Relaxed structures from a DFT study of the bcc W(110) / 7 atomic planes of Ta-terminated rock-salt TaN(111) / fcc Cu(111) junction

They can include metastable forms and reference structures, such as a clean host or a free molecule. Learned potentials proposed many of the starting structures, and made any amorphous part.

The stack (Cu60N27Ta36W50), relaxed in r2SCAN under constraints:
173
Lattice="5.1662 0 0 -2.5831 13.4222 0 0 0 44" pbc="T T F"
W 3.745 0.671 6.5
W 0.904 2.013 6.5
W 3.229 3.356 6.5
W 0.387 4.698 6.5
W 2.712 6.04 6.5
W -0.129 7.382 6.5
W 2.196 8.724 6.5
W -0.646 10.067 6.5
W 1.679 11.409 6.5
W -1.162 12.751 6.5
W 0 0 8.763
W 2.325 1.342 8.763
W -0.517 2.684 8.763
W 1.808 4.027 8.763
W -1.033 5.369 8.763
W 1.292 6.711 8.763
W -1.55 8.053 8.763
W 0.775 9.396 8.763
W -2.066 10.738 8.763
W 0.258 12.08 8.763
W 3.752 0.665 11.031
W 0.91 2.007 11.024
W 3.232 3.352 11.021
W 0.387 4.702 11.023
W 2.709 6.048 11.022
W -0.136 7.39 11.026
W 2.188 8.73 11.037
W -0.65 10.07 11.04
W 1.678 11.408 11.04
W -1.158 12.747 11.038
W 1.813 4.028 13.249
W 2.343 1.331 13.279
W -0.5 2.684 13.268
W 4.128 5.371 13.255
W 1.273 6.715 13.279
W 3.597 8.063 13.288
W 0.759 9.4 13.304
W 3.094 10.734 13.316
W 0.266 12.072 13.308
W -2.568 13.411 13.293
W 3.844 0.679 15.544
W 0.995 2.015 15.515
W 3.275 3.362 15.508
W 2.645 6.049 15.501
W -0.231 7.378 15.532
W 0.375 4.701 15.551
W 2.1 8.709 15.578
W -0.703 10.051 15.599
W 1.685 11.405 15.597
W -1.104 12.755 15.58
Ta 0.25 0.191 17.897
Ta 2.818 1.703 17.869
Ta 0.281 3.224 17.919
Ta 3.086 4.748 17.92
Ta 0.605 6.267 17.945
Ta 3.219 7.757 17.924
Ta 0.558 9.238 17.939
Ta 3.023 10.682 17.939
Ta 0.352 12.153 17.904
N 2.008 0.233 19.149
N 2.071 3.27 19.123
N -0.448 10.662 19.249
N 4.69 1.75 19.286
N 2.217 6.316 19.295
N -0.336 7.69 19.338
N -0.343 4.783 19.357
N 2.272 9.202 19.411
N 2.153 12.168 19.366
Ta 3.717 0.301 20.596
Ta 1.444 1.749 20.592
Ta 3.754 3.268 20.616
Ta 1.49 4.704 20.618
Ta -1.115 12.206 20.639
Ta 3.807 6.15 20.656
Ta 1.29 7.811 20.729
Ta -1.071 9.193 20.728
Ta 1.203 10.713 20.661
N 0.402 0.292 21.79
N 0.42 3.238 21.808
N 0.455 6.162 21.806
N 3.047 10.742 21.82
N 3.118 7.73 22.015
N 3.157 1.773 22.105
N 0.607 12.243 22.124
N 3.174 4.722 22.154
N 0.654 9.317 22.199
Ta 2.131 0.291 23.33
Ta -0.153 1.757 23.309
Ta 2.135 3.266 23.319
Ta -0.151 4.746 23.311
Ta 2.145 6.263 23.275
Ta -0.201 7.686 23.251
Ta 2.441 12.23 23.302
Ta 2.474 9.33 23.366
Ta -0.421 10.773 23.354
N 3.992 0.293 24.582
N 4.023 3.274 24.574
N -1.164 6.249 24.573
N 1.435 10.739 24.614
N 1.505 4.78 24.74
N 1.519 7.776 24.66
N -1.05 9.212 24.716
N 1.496 1.783 24.78
N -1.048 12.237 24.809
Ta 0.573 0.281 26.029
Ta 3.243 1.819 26.003
Ta 0.649 3.305 26.039
Ta 3.224 4.754 26
Ta 0.61 6.283 26.015
Ta 3.258 7.746 26.046
Ta 0.624 9.202 26.019
Ta -1.981 10.73 26.034
Ta 0.716 12.228 26.063
Cu 3.865 0.722 28.248
Cu 2.429 3.141 28.223
Cu 1.291 5.224 28.242
Cu 1.35 1.003 28.308
Cu -0.337 3.044 28.328
Cu 3.916 5.504 28.309
Cu -0.126 7.624 28.255
Cu 2.262 7.553 28.334
Cu -1.27 9.691 28.261
Cu 1.355 9.988 28.311
Cu -0.288 11.998 28.348
Cu 2.5 12.103 28.273
Cu -0.072 1.604 30.335
Cu 2.572 1.654 30.337
Cu 1.165 3.827 30.319
Cu 3.742 3.912 30.342
Cu -0.018 6.125 30.34
Cu 2.501 6.086 30.339
Cu -1.414 8.299 30.332
Cu 1.184 12.773 30.334
Cu 1.165 8.387 30.357
Cu -0.07 10.554 30.353
Cu 2.575 10.597 30.35
Cu -1.399 12.861 30.366
Cu 5.07 0.143 32.383
Cu 2.508 0.151 32.373
Cu 1.217 2.372 32.368
Cu 3.807 2.393 32.375
Cu -0.085 4.62 32.365
Cu 2.483 4.614 32.377
Cu 3.798 6.843 32.373
Cu 1.219 6.863 32.38
Cu -0.1 9.086 32.385
Cu 2.5 9.093 32.374
Cu -1.359 11.34 32.382
Cu 1.219 11.32 32.376
Cu 1.21 0.895 34.402
Cu 3.793 0.895 34.402
Cu -0.082 3.132 34.402
Cu 2.501 3.132 34.402
Cu 1.21 5.369 34.402
Cu 3.793 5.369 34.402
Cu -0.082 7.606 34.402
Cu 2.501 7.606 34.402
Cu -1.374 9.843 34.402
Cu 1.21 9.843 34.402
Cu -0.082 12.08 34.402
Cu 2.501 12.08 34.402
Cu -0.082 1.64 36.434
Cu 2.501 1.64 36.434
Cu 1.21 3.877 36.434
Cu 3.793 3.877 36.434
Cu -0.082 6.114 36.434
Cu 2.501 6.114 36.434
Cu -1.374 8.351 36.434
Cu 1.21 8.351 36.434
Cu -0.082 10.588 36.434
Cu 2.501 10.588 36.434
Cu -1.374 12.826 36.434
Cu 1.21 12.826 36.434

The stack (Cu60N27Ta36W50), relaxed in r2SCAN under constraints:
173
Lattice="5.1662 0 0 -2.5831 13.4222 0 0 0 44" pbc="T T F"
W 3.745 0.671 6.5
W 0.904 2.013 6.5
W 3.229 3.356 6.5
W 0.387 4.698 6.5
W 2.712 6.04 6.5
W -0.129 7.382 6.5
W 2.196 8.724 6.5
W -0.646 10.067 6.5
W 1.679 11.409 6.5
W -1.162 12.751 6.5
W 0 0 8.763
W 2.325 1.342 8.763
W -0.517 2.684 8.763
W 1.808 4.027 8.763
W -1.033 5.369 8.763
W 1.292 6.711 8.763
W -1.55 8.053 8.763
W 0.775 9.396 8.763
W -2.066 10.738 8.763
W 0.258 12.08 8.763
W 3.751 0.665 11.031
W 0.909 2.007 11.024
W 3.231 3.352 11.021
W 0.387 4.701 11.023
W 2.708 6.048 11.023
W -0.136 7.39 11.026
W 2.187 8.73 11.037
W -0.651 10.07 11.04
W 1.677 11.408 11.04
W -1.159 12.747 11.038
W 2.342 1.331 13.281
W -0.502 2.683 13.269
W 1.812 4.028 13.251
W 4.127 5.37 13.256
W 1.273 6.716 13.279
W 3.596 8.063 13.287
W 0.757 9.401 13.304
W 3.092 10.735 13.316
W 0.264 12.073 13.308
W -2.57 13.411 13.294
W 3.84 0.68 15.547
W 0.993 2.015 15.517
W 3.275 3.363 15.508
W 2.646 6.049 15.505
W -0.233 7.379 15.531
W 0.376 4.702 15.553
W 2.096 8.709 15.576
W -0.709 10.05 15.598
W 1.678 11.404 15.596
W -1.11 12.755 15.582
Ta 0.233 0.182 17.898
Ta 2.796 1.692 17.867
Ta 0.254 3.212 17.917
Ta 3.057 4.734 17.925
Ta 0.581 6.253 17.948
Ta 3.201 7.746 17.926
Ta 0.544 9.229 17.939
Ta 3.009 10.673 17.938
Ta 0.338 12.143 17.903
N 1.99 0.224 19.149
N 2.046 3.257 19.123
N -0.464 10.652 19.248
N 4.669 1.738 19.285
N 2.196 6.308 19.299
N -0.358 7.682 19.339
N -0.36 4.772 19.354
N 2.254 9.194 19.411
N 2.135 12.158 19.366
Ta 3.695 0.29 20.594
Ta 1.424 1.741 20.593
Ta 3.739 3.258 20.615
Ta 1.471 4.692 20.623
Ta -1.134 12.196 20.636
Ta 3.79 6.134 20.654
Ta 1.266 7.804 20.723
Ta -1.093 9.186 20.729
Ta 1.182 10.703 20.66
N 0.383 0.282 21.784
N 0.4 3.23 21.815
N 0.436 6.154 21.81
N 3.026 10.731 21.818
N 3.086 7.71 22.004
N 3.14 1.767 22.103
N 0.587 12.232 22.121
N 3.161 4.709 22.157
N 0.653 9.299 22.198
Ta 2.113 0.286 23.314
Ta -0.17 1.743 23.309
Ta 2.116 3.261 23.331
Ta -0.168 4.738 23.321
Ta 2.122 6.239 23.278
Ta -0.237 7.682 23.251
Ta -0.429 10.744 23.342
Ta 2.426 12.219 23.294
Ta 2.473 9.308 23.367
N 3.99 0.267 24.582
N 3.99 3.252 24.565
N -1.186 6.251 24.577
N 1.483 7.762 24.633
N 1.428 10.737 24.61
N -1.04 9.199 24.742
N 1.486 1.778 24.782
N 1.508 4.753 24.771
N -1.076 12.211 24.764
Ta 0.634 0.259 26.023
Ta 3.242 1.779 25.998
Ta 0.554 3.29 26.032
Ta 3.27 4.751 26.009
Ta 0.596 6.263 25.999
Ta 3.16 7.755 26.032
Ta 0.679 9.208 26.025
Ta -1.971 10.712 26.034
Ta 0.628 12.227 26.045
Cu 2.472 0.583 28.225
Cu 3.892 3.007 28.221
Cu 1.329 7.459 28.214
Cu -1.261 11.931 28.224
Cu 4.92 0.744 28.326
Cu 1.443 2.777 28.312
Cu -0.053 5.05 28.253
Cu 2.379 5.226 28.313
Cu -1.122 7.234 28.321
Cu 2.496 9.519 28.272
Cu -0.233 9.674 28.322
Cu 1.448 11.705 28.352
Cu 1.217 1.365 30.337
Cu 3.748 1.448 30.34
Cu -0.01 3.613 30.317
Cu 2.553 3.667 30.338
Cu 3.814 5.831 30.341
Cu 1.185 5.917 30.343
Cu -0.019 8.132 30.339
Cu 2.582 8.081 30.32
Cu -1.407 10.395 30.347
Cu -0.005 12.572 30.314
Cu 2.561 12.617 30.345
Cu 1.218 10.302 30.355
Cu -0.065 2.148 32.365
Cu 2.507 2.161 32.375
Cu 1.235 4.397 32.364
Cu 3.83 4.38 32.375
Cu -0.071 6.632 32.377
Cu 2.524 6.621 32.369
Cu -1.344 8.871 32.363
Cu 1.25 8.851 32.378
Cu -0.062 11.102 32.368
Cu 2.509 11.11 32.379
Cu -1.335 13.332 32.376
Cu 1.237 13.347 32.366
Cu -0.058 0.667 34.398
Cu 2.525 0.667 34.398
Cu 1.233 2.905 34.398
Cu 3.816 2.905 34.398
Cu -0.058 5.142 34.398
Cu 2.525 5.142 34.398
Cu -1.35 7.379 34.398
Cu 1.233 7.379 34.398
Cu -0.058 9.616 34.398
Cu 2.525 9.616 34.398
Cu -1.35 11.853 34.398
Cu 1.233 11.853 34.398
Cu 1.233 1.413 36.431
Cu 3.816 1.413 36.431
Cu -0.058 3.65 36.431
Cu 2.525 3.65 36.431
Cu 1.233 5.887 36.431
Cu 3.816 5.887 36.431
Cu -0.058 8.124 36.431
Cu 2.525 8.124 36.431
Cu -1.35 10.361 36.431
Cu 1.233 10.361 36.431
Cu -0.058 12.598 36.431
Cu 2.525 12.598 36.431

The stack (Cu60N27Ta36W50), relaxed in r2SCAN under constraints:
173
Lattice="5.1662 0 0 -2.5831 13.4222 0 0 0 44" pbc="T T F"
W 3.745 0.671 6.5
W 0.904 2.013 6.5
W 3.229 3.356 6.5
W 0.387 4.698 6.5
W 2.712 6.04 6.5
W -0.129 7.382 6.5
W 2.196 8.724 6.5
W -0.646 10.067 6.5
W 1.679 11.409 6.5
W -1.162 12.751 6.5
W 0 0 8.763
W 2.325 1.342 8.763
W -0.517 2.684 8.763
W 1.808 4.027 8.763
W -1.033 5.369 8.763
W 1.292 6.711 8.763
W -1.55 8.053 8.763
W 0.775 9.396 8.763
W -2.066 10.738 8.763
W 0.258 12.08 8.763
W 3.746 0.673 11.04
W 0.908 2.011 11.04
W 3.236 3.351 11.037
W 0.394 4.69 11.027
W 2.716 6.032 11.022
W -0.13 7.379 11.023
W 2.192 8.728 11.022
W -0.652 10.074 11.024
W 1.673 11.416 11.031
W -1.167 12.756 11.037
W 3.611 8.053 13.25
W 5.158 0.008 13.307
W 2.329 1.347 13.317
W -0.501 2.681 13.306
W 1.827 4.018 13.289
W -1.016 5.364 13.28
W 1.296 6.71 13.257
W 0.758 9.398 13.268
W 3.08 10.75 13.28
W 0.242 12.092 13.293
W 0.489 4.704 15.534
W 2.779 6.033 15.504
W 2.149 8.718 15.51
W -0.737 10.066 15.516
W 1.579 11.402 15.543
W 3.738 0.677 15.596
W 0.96 2.031 15.599
W 3.324 3.373 15.58
W -0.117 7.38 15.551
W -1.223 12.748 15.58
Ta 2.398 1.399 17.938
Ta -0.303 2.843 17.94
Ta 2.2 4.324 17.926
Ta -0.356 5.813 17.946
Ta 2.33 7.334 17.925
Ta -0.03 8.856 17.92
Ta 2.601 10.377 17.868
Ta 0.005 11.888 17.896
Ta 2.486 13.351 17.902
N 3.346 8.81 19.126
N -1.753 11.845 19.146
N 0.703 1.418 19.247
N 0.592 4.392 19.339
N 3.2 5.764 19.301
N 0.731 10.33 19.284
N 3.148 2.878 19.411
N 0.589 7.297 19.356
N 0.685 13.334 19.364
Ta -1.239 7.377 20.625
Ta 1.659 8.81 20.618
Ta -1.189 10.33 20.592
Ta 1.706 11.778 20.591
Ta -1.214 13.295 20.634
Ta 4.219 1.366 20.659
Ta 1.326 2.884 20.729
Ta 4.135 4.266 20.723
Ta 1.607 5.94 20.657
N 2.373 1.339 21.818
N -0.204 5.915 21.813
N -0.168 8.841 21.817
N -0.147 11.788 21.782
N 2.315 4.359 22.001
N 2.262 10.304 22.103
N 2.231 13.259 22.119
N -0.42 2.77 22.198
N 2.24 7.363 22.162
Ta 0.474 4.385 23.25
Ta 0.662 1.326 23.343
Ta 3.277 5.83 23.278
Ta 0.401 7.332 23.321
Ta 3.286 8.812 23.333
Ta 0.406 10.329 23.309
Ta -1.878 11.786 23.314
Ta 0.393 13.273 23.294
Ta 2.925 2.762 23.367
N 3.971 1.333 24.612
N 3.917 4.308 24.631
N 1.417 5.819 24.578
N 1.41 8.818 24.563
N 1.412 11.806 24.584
N 1.278 2.872 24.745
N -1.27 7.317 24.771
N -1.253 10.294 24.785
N -1.274 13.281 24.762
Ta 2.2 1.354 26.035
Ta -0.445 2.865 26.018
Ta 2.242 4.32 26.039
Ta -0.368 5.803 26
Ta 2.133 7.322 26
Ta -0.319 8.783 26.035
Ta 2.153 10.287 25.998
Ta -0.398 11.815 26.02
Ta 2.194 13.268 26.052
Cu 1.477 0.095 28.221
Cu 4.055 4.566 28.211
Cu 1.49 9.014 28.214
Cu 2.919 11.436 28.228
Cu 0.443 2.314 28.31
Cu 2.884 2.503 28.276
Cu 1.339 4.747 28.337
Cu 3.003 6.772 28.299
Cu 0.275 6.966 28.257
Cu -1.229 9.21 28.32
Cu 0.471 11.245 28.312
Cu 3.931 0.282 28.364
Cu 0.22 0.898 30.341
Cu 4.153 3.15 30.321
Cu 0.153 5.439 30.349
Cu 2.795 5.367 30.333
Cu 1.557 7.614 30.314
Cu -1.05 7.668 30.342
Cu 0.214 9.836 30.328
Cu 2.741 9.91 30.337
Cu -1.008 12.09 30.313
Cu 1.56 12.139 30.341
Cu 2.737 0.969 30.36
Cu 1.544 3.197 30.351
Cu 1.497 1.691 32.384
Cu 4.092 1.677 32.367
Cu 0.224 3.926 32.371
Cu 2.82 3.913 32.375
Cu -1.088 6.165 32.376
Cu 1.507 6.151 32.364
Cu 0.234 8.385 32.372
Cu 2.801 8.399 32.365
Cu -1.075 10.623 32.36
Cu 1.497 10.636 32.373
Cu -2.344 12.86 32.374
Cu 0.227 12.869 32.366
Cu 1.512 0.197 34.398
Cu 4.095 0.197 34.398
Cu 0.22 2.434 34.398
Cu 2.803 2.434 34.398
Cu 1.512 4.671 34.398
Cu 4.095 4.671 34.398
Cu 0.22 6.908 34.398
Cu 2.803 6.908 34.398
Cu -1.071 9.145 34.398
Cu 1.512 9.145 34.398
Cu 0.22 11.382 34.398
Cu 2.803 11.382 34.398
Cu 0.22 0.942 36.43
Cu 2.803 0.942 36.43
Cu 1.512 3.179 36.43
Cu 4.095 3.179 36.43
Cu 0.22 5.416 36.43
Cu 2.803 5.416 36.43
Cu -1.071 7.654 36.43
Cu 1.512 7.654 36.43
Cu 0.22 9.891 36.43
Cu 2.803 9.891 36.43
Cu -1.071 12.128 36.43
Cu 1.512 12.128 36.43

The stack (Cu60N27Ta36W50), relaxed in r2SCAN under constraints:
173
Lattice="5.1662 0 0 -2.5831 13.4222 0 0 0 44" pbc="T T F"
W 3.745 0.671 6.5
W 0.904 2.013 6.5
W 3.229 3.356 6.5
W 0.387 4.698 6.5
W 2.712 6.04 6.5
W -0.129 7.382 6.5
W 2.196 8.724 6.5
W -0.646 10.067 6.5
W 1.679 11.409 6.5
W -1.162 12.751 6.5
W 0 0 8.763
W 2.325 1.342 8.763
W -0.517 2.684 8.763
W 1.808 4.027 8.763
W -1.033 5.369 8.763
W 1.292 6.711 8.763
W -1.55 8.053 8.763
W 0.775 9.396 8.763
W -2.066 10.738 8.763
W 0.258 12.08 8.763
W 3.751 0.665 11.023
W 0.907 2.011 11.021
W 3.229 3.36 11.022
W 0.384 4.706 11.022
W 2.706 6.048 11.026
W -0.137 7.388 11.037
W 2.191 8.728 11.04
W -0.646 10.066 11.04
W 1.683 11.405 11.037
W -1.157 12.746 11.031
W -0.513 2.686 13.249
W 2.34 1.342 13.267
W 1.803 4.029 13.256
W 4.115 5.375 13.279
W 1.272 6.722 13.287
W 3.6 8.059 13.304
W 0.769 9.393 13.315
W -2.06 10.731 13.306
W 0.273 12.069 13.292
W -2.565 13.412 13.278
W 3.834 0.674 15.514
W 0.948 2.021 15.508
W 0.319 4.706 15.502
W 2.607 6.035 15.53
W -1.065 12.76 15.542
W 3.215 3.359 15.551
W -0.228 7.366 15.576
W 2.136 8.708 15.598
W -0.642 10.063 15.596
W 1.736 11.414 15.579
Ta 0.491 0.362 17.866
Ta 3.12 1.883 17.92
Ta 0.762 3.404 17.923
Ta 3.449 4.924 17.943
Ta 0.894 6.414 17.922
Ta 3.399 7.895 17.937
Ta 0.697 9.339 17.937
Ta -1.975 10.81 17.903
Ta 0.506 12.272 17.897
N -0.254 1.929 19.124
N 2.264 12.315 19.147
N 2.392 9.32 19.248
N 2.363 0.408 19.286
N -0.106 4.975 19.299
N 2.504 6.347 19.334
N 2.502 3.443 19.358
N -0.054 7.862 19.408
N -0.172 10.826 19.365
Ta 4.282 0.409 20.59
Ta 1.43 1.927 20.617
Ta 4.332 3.363 20.625
Ta 1.727 10.864 20.637
Ta -1.194 12.38 20.594
Ta 1.486 4.807 20.658
Ta -1.041 6.474 20.722
Ta 1.768 7.851 20.725
Ta -1.124 9.371 20.661
N 3.261 1.895 21.812
N 3.3 4.824 21.812
N 0.722 9.4 21.82
N 0.66 12.373 21.784
N 0.782 6.378 22.007
N 0.835 0.433 22.102
N -1.721 10.901 22.123
N 0.854 3.379 22.158
N 3.501 7.976 22.199
Ta 2.686 0.412 23.31
Ta -0.187 1.926 23.328
Ta 2.695 3.402 23.319
Ta -0.182 4.912 23.28
Ta 2.632 6.354 23.251
Ta 0.119 10.892 23.299
Ta 2.389 12.377 23.323
Ta 0.163 7.974 23.36
Ta 2.423 9.425 23.351
N 1.684 1.935 24.586
N 1.687 4.912 24.56
N -0.872 9.405 24.587
N -0.912 12.358 24.594
N -0.819 6.444 24.653
N 1.8 7.85 24.734
N 4.35 0.448 24.773
N 4.339 3.401 24.767
N 1.767 10.914 24.798
Ta 0.927 0.455 26.024
Ta 0.908 3.478 25.996
Ta 3.478 4.931 26.001
Ta 0.891 6.361 26.047
Ta 3.501 7.932 26.015
Ta 0.903 9.373 26.027
Ta -1.662 10.83 26.036
Ta 0.839 12.416 26.043
Ta 3.417 1.907 26.059
Cu 4.808 0.433 28.244
Cu -0.167 4.91 28.225
Cu 2.214 4.881 28.241
Cu 2.418 9.362 28.232
Cu 2.442 0.426 28.28
Cu 1.163 2.449 28.288
Cu 3.77 2.864 28.342
Cu 3.689 6.925 28.31
Cu 1.115 7.34 28.338
Cu -0.37 9.402 28.257
Cu 1.17 11.408 28.32
Cu -1.423 11.829 28.321
Cu -0.207 1.92 30.343
Cu 2.438 1.927 30.349
Cu 1.061 4.119 30.32
Cu -0.164 6.39 30.344
Cu 2.349 6.391 30.341
Cu -1.514 8.591 30.327
Cu -0.21 10.879 30.342
Cu 1.086 13.065 30.342
Cu 3.653 4.241 30.353
Cu 1.076 8.715 30.355
Cu 2.448 10.86 30.35
Cu -1.498 13.185 30.356
Cu 2.389 0.432 32.389
Cu 4.958 0.432 32.386
Cu 1.095 2.662 32.375
Cu 3.678 2.682 32.38
Cu -0.199 4.904 32.387
Cu 2.365 4.903 32.384
Cu 3.67 7.131 32.372
Cu 1.086 7.154 32.377
Cu -0.218 9.379 32.383
Cu 2.385 9.377 32.391
Cu -1.487 11.628 32.383
Cu 1.096 11.604 32.377
Cu 1.087 1.179 34.407
Cu 3.67 1.179 34.407
Cu -0.205 3.416 34.407
Cu 2.378 3.416 34.407
Cu 1.087 5.653 34.407
Cu 3.67 5.653 34.407
Cu -0.205 7.89 34.407
Cu 2.378 7.89 34.407
Cu -1.496 10.127 34.407
Cu 1.087 10.127 34.407
Cu -0.205 12.364 34.407
Cu 2.378 12.364 34.407
Cu -0.205 1.924 36.439
Cu 2.378 1.924 36.439
Cu 1.087 4.161 36.439
Cu 3.67 4.161 36.439
Cu -0.205 6.398 36.439
Cu 2.378 6.398 36.439
Cu -1.496 8.635 36.439
Cu 1.087 8.635 36.439
Cu -0.205 10.872 36.439
Cu 2.378 10.872 36.439
Cu -1.496 13.109 36.439
Cu 1.087 13.109 36.439

The stack (Cu59N27Ta36W50), relaxed in r2SCAN under constraints:
172
Lattice="5.1662 0 0 -2.5831 13.4222 0 0 0 44" pbc="T T F"
W 3.745 0.671 6.5
W 0.904 2.013 6.5
W 3.229 3.356 6.5
W 0.387 4.698 6.5
W 2.712 6.04 6.5
W -0.129 7.382 6.5
W 2.196 8.724 6.5
W -0.646 10.067 6.5
W 1.679 11.409 6.5
W -1.162 12.751 6.5
W 0 0 8.763
W 2.325 1.342 8.763
W -0.517 2.684 8.763
W 1.808 4.027 8.763
W -1.033 5.369 8.763
W 1.292 6.711 8.763
W -1.55 8.053 8.763
W 0.775 9.396 8.763
W -2.066 10.738 8.763
W 0.258 12.08 8.763
W 3.741 0.675 11.039
W 0.903 2.013 11.039
W 3.232 3.352 11.037
W 0.393 4.693 11.032
W 2.717 6.034 11.025
W -0.126 7.379 11.023
W 2.196 8.727 11.024
W -0.649 10.074 11.023
W 1.673 11.417 11.025
W -1.17 12.756 11.034
W 5.149 0.005 13.301
W 2.318 1.34 13.313
W -0.511 2.678 13.308
W 1.822 4.016 13.295
W -1.016 5.358 13.281
W 1.307 6.709 13.274
W -1.545 8.055 13.256
W 0.773 9.397 13.259
W 3.084 10.742 13.277
W 0.239 12.089 13.287
W 0.479 4.703 15.549
W 2.801 6.043 15.526
W -0.08 7.387 15.511
W -0.703 10.079 15.509
W 1.586 11.406 15.528
W 3.684 0.655 15.591
W 0.902 2.009 15.595
W 3.28 3.361 15.578
W 2.189 8.731 15.563
W -1.257 12.739 15.569
Ta 2.248 1.271 17.929
Ta -0.439 2.736 17.906
Ta 2.04 4.201 17.89
Ta -0.555 5.716 17.877
Ta 2.08 7.23 17.94
Ta -0.3 8.762 17.922
Ta -0.165 11.755 17.927
Ta 2.344 13.243 17.927
Ta 2.34 10.27 17.972
N -1.303 7.283 19.138
N 3.794 4.251 19.153
N -1.152 10.292 19.248
N 3.908 1.219 19.274
N 1.313 5.753 19.294
N -1.17 13.24 19.341
N 1.351 2.756 19.357
N 1.435 8.789 19.381
N 1.493 11.739 19.422
Ta 0.366 1.365 20.634
Ta 3.237 2.802 20.626
Ta 0.34 4.301 20.612
Ta 3.231 5.766 20.607
Ta 0.369 7.261 20.617
Ta 3.281 8.732 20.637
Ta 0.438 10.238 20.68
Ta -1.855 11.743 20.728
Ta 0.484 13.146 20.746
N 2.18 1.368 21.789
N 2.179 4.307 21.799
N 2.217 7.257 21.819
N 2.282 10.19 21.845
N 2.322 13.203 22.006
N -0.223 2.835 22.129
N -0.215 5.802 22.118
N -0.167 8.727 22.161
N -0.141 11.624 22.216
Ta 3.927 1.283 23.226
Ta -1.006 13.274 23.248
Ta 1.619 2.8 23.287
Ta 3.914 4.298 23.3
Ta 1.637 5.791 23.324
Ta -1.235 7.265 23.362
Ta 1.657 8.73 23.351
Ta -1.213 10.193 23.389
Ta 1.689 11.629 23.364
N 0.591 1.288 24.535
N 0.617 4.264 24.565
N 0.644 7.236 24.638
N 0.698 13.198 24.627
N 3.26 2.791 24.695
N 0.676 10.237 24.657
N -1.843 11.802 24.729
N 3.295 5.718 24.783
N 3.383 8.741 24.863
Ta 2.349 1.302 25.95
Ta -0.204 2.749 25.965
Ta -0.135 5.711 26.04
Ta 2.484 7.221 26.036
Ta -0.152 11.78 26.025
Ta 2.342 4.223 26.051
Ta 0.009 8.745 26.1
Ta 2.492 10.297 26.061
Ta 2.368 13.263 26.052
Cu 3.112 0.123 28.143
Cu 0.826 1.367 28.102
Cu 3.379 2.635 28.108
Cu 0.507 3.999 28.131
Cu 3.421 5.138 28.202
Cu 1.247 6.417 28.201
Cu -1.039 7.418 28.177
Cu 1.977 8.806 28.188
Cu -0.972 9.89 28.219
Cu 1.166 11.173 28.214
Cu -1.734 12.182 28.155
Cu 2.566 1.704 30.222
Cu 3.959 3.916 30.246
Cu -0.072 6.127 30.227
Cu 2.599 10.659 30.188
Cu -0.044 1.757 30.271
Cu 1.435 3.974 30.294
Cu 2.566 6.252 30.268
Cu 1.087 8.378 30.304
Cu -1.436 8.477 30.299
Cu -0.011 10.716 30.314
Cu 1.427 12.869 30.251
Cu -1.183 12.991 30.289
Cu 1.301 0.989 32.309
Cu 3.884 0.961 32.29
Cu 0.036 3.214 32.304
Cu 2.622 3.19 32.304
Cu 3.852 5.429 32.292
Cu 1.273 5.454 32.298
Cu -0.061 7.656 32.314
Cu 2.535 7.683 32.315
Cu -1.283 9.923 32.309
Cu 1.312 9.919 32.287
Cu 2.633 12.148 32.289
Cu 0.043 12.169 32.315
Cu 0.012 0.214 34.328
Cu 2.595 0.214 34.328
Cu 1.303 2.451 34.328
Cu 3.886 2.451 34.328
Cu 0.012 4.688 34.328
Cu 2.595 4.688 34.328
Cu -1.28 6.925 34.328
Cu 1.303 6.925 34.328
Cu 0.012 9.162 34.328
Cu 2.595 9.162 34.328
Cu -1.28 11.399 34.328
Cu 1.303 11.399 34.328
Cu 0.012 1.706 36.361
Cu 2.595 1.706 36.361
Cu 1.303 3.943 36.361
Cu 3.886 3.943 36.361
Cu 0.012 6.18 36.361
Cu 2.595 6.18 36.361
Cu -1.28 8.417 36.361
Cu 1.303 8.417 36.361
Cu 0.012 10.654 36.361
Cu 2.595 10.654 36.361
Cu -1.28 12.891 36.361
Cu 1.303 12.891 36.361
